Relaxed structures: Mg2MoN2F

In Mg2MoN2F, every N atom was replaced by C, P or As. Each began in the structure of Mg2MoN2F, and the atoms and the lattice relaxed within its symmetry.

Mg2MoC2F (P-6m2), held on the lattice of Mg2MoN2F, relaxed in PBEsol (VASP):
{"group": "P-6m2", "cell": {"a": 2.988, "c": 8.794}, "sites": [["C", "2h", "1/3", "2/3", 0.354], ["F", "1a", 0, 0, 0], ["Mg", "2g", 0, 0, 0.2145], ["Mo", "1f", "2/3", "1/3", 0.5]]}
